Relaxed structures: R-3 CrGeTe3(0001) on P-3m1 CaZn2P2(0001)

1 cell of CrGeTe3(0001) on 3 of CaZn2P2(0001), with [11-20] along [1-100]; the film is strained by +0.9% and +0.9% in the plane and −0.9% along its normal. The learned potential PET-MAD placed the film on the substrate, for up to three pairs of terminations. DFT then relaxed up to 6 Å on each side of the interface, with the rest of the substrate held and the rest of the film rigid, and the same atoms of each slab alone.

The interface (12 Ca, 8 Cr, 8 Ge, 24 P, 24 Te and 24 Zn atoms), relaxed in r2SCAN+rVV10:
100
Lattice="0 6.9347 0 -6.0056 -3.4673 0 0 0 67.2" pbc="T T F"
Zn -4.005 -2.311 7.698
Zn -2.003 1.157 7.698
Zn -0.001 4.624 7.698
P -2.005 -1.156 8.054
P -4.006 2.311 8.054
P -0.003 2.312 8.054
Ca -4.005 0 9.967
Ca -0.001 0 9.967
Ca -2.003 3.467 9.967
P -4.004 -2.312 11.737
P -2.002 1.155 11.737
P 0 4.622 11.737
Zn -2.002 -1.156 12.434
Zn -4.004 2.312 12.434
Zn 0 2.312 12.434
Zn -4.004 -2.312 14.242
Zn -2.002 1.156 14.242
Zn 0 4.623 14.242
P -2.002 -1.156 14.946
P -4.004 2.312 14.946
P 0 2.312 14.946
Ca -4.004 0 16.733
Ca 0 0 16.733
Ca -2.002 3.467 16.733
P -4.004 -2.312 18.519
P -2.002 1.156 18.519
P 0 4.623 18.519
Zn -2.002 -1.156 19.224
Zn -4.004 2.312 19.224
Zn 0 2.312 19.224
Zn -4.004 -2.312 21.032
Zn -2.002 1.156 21.032
Zn 0 4.623 21.032
P -2.002 -1.156 21.736
P -4.004 2.312 21.736
P 0 2.312 21.736
Ca -4.004 0 23.523
Ca 0 0 23.523
Ca -2.002 3.467 23.523
P -4.004 -2.312 25.31
P -2.002 1.156 25.31
P 0 4.623 25.31
Zn -2.002 -1.156 26.014
Zn -4.004 2.312 26.014
Zn 0 2.312 26.014
Zn -4.004 -2.312 27.822
Zn -2.002 1.156 27.822
Zn 0 4.623 27.822
P -2.003 -1.155 28.508
P -4.006 2.314 28.507
P -0.003 2.312 28.507
Ca -4.006 0 30.312
Ca -0.002 0 30.322
Ca -2.004 3.467 30.322
P -4.004 -2.299 32.124
P -5.995 1.147 32.125
P -2.015 1.149 32.124
Zn -4.009 2.325 32.656
Zn -0.015 2.305 32.655
Zn -1.995 5.774 32.655
Te -0.182 2.196 35.497
Te -4.01 2.524 35.498
Te -1.813 5.678 35.496
Ge -4.004 -0.001 36.06
Cr -2.001 3.467 37.174
Cr 0 6.934 37.196
Ge -4.003 -0.001 38.441
Te -1.786 1.295 38.901
Te -3.99 4.366 38.9
Te -0.226 4.739 38.901
Te -5.781 -1.262 42.345
Te -2.021 -0.91 42.345
Te -4.206 2.17 42.345
Ge -2.001 3.467 42.875
Cr -6.005 3.467 44.033
Cr -4.003 -0.001 44.076
Ge -2.001 3.467 45.235
Te -4.226 -2.207 45.764
Te -1.98 0.908 45.764
Te -5.801 1.296 45.764
Te -3.779 2.205 49.21
Te -0.019 2.557 49.21
Te -2.204 5.637 49.21
Ge -6.005 3.467 49.74
Cr -4.003 -0.001 50.898
Cr -2.001 3.467 50.941
Ge -6.005 3.467 52.1
Te -3.8 -2.171 52.629
Te -5.984 0.908 52.629
Te -2.225 1.261 52.629
Te -0.202 2.17 56.075
Te -4.023 2.557 56.075
Te -1.777 5.673 56.075
Ge -4.003 -0.001 56.605
Cr -6.005 3.467 57.806
Cr -2.001 3.467 57.763
Ge -4.003 -0.001 58.965
Te -1.798 1.296 59.494
Te -3.982 4.376 59.494
Te -0.223 4.728 59.494

The strained slab of R-3 CrGeTe3(0001) alone (8 Cr, 8 Ge and 24 Te atoms), relaxed in r2SCAN+rVV10:
40
Lattice="0 6.9347 0 -6.0056 -3.4673 0 0 0 38.4" pbc="T T F"
Te -0.198 2.183 7.19
Te -4.014 2.547 7.19
Te -1.792 5.669 7.19
Ge -4.003 -0.001 7.719
Cr -2.002 3.466 8.888
Cr 0 6.933 8.911
Ge -4.004 -0.001 10.096
Te -1.803 1.285 10.609
Te -3.99 4.385 10.609
Te -0.212 4.729 10.61
Te -5.782 -1.262 14.058
Te -2.022 -0.91 14.058
Te -4.207 2.17 14.058
Ge -2.002 3.467 14.587
Cr 0 6.934 15.746
Cr -4.003 -0.001 15.789
Ge -2.002 3.467 16.948
Te -4.227 -2.207 17.477
Te -1.981 0.908 17.477
Te -5.802 1.296 17.477
Te -3.78 2.205 20.923
Te -0.02 2.557 20.923
Te -2.205 5.637 20.923
Ge 0 6.934 21.453
Cr -4.003 -0.001 22.611
Cr -2.002 3.467 22.654
Ge 0 6.934 23.812
Te -3.8 -2.171 24.342
Te -5.985 0.908 24.342
Te -2.225 1.261 24.342
Te -0.203 2.17 27.788
Te -4.024 2.557 27.788
Te -1.778 5.673 27.788
Ge -4.003 -0.001 28.317
Cr -2.002 3.467 29.476
Cr 0 6.934 29.519
Ge -4.003 -0.001 30.677
Te -1.798 1.296 31.207
Te -3.983 4.376 31.207
Te -0.224 4.728 31.207
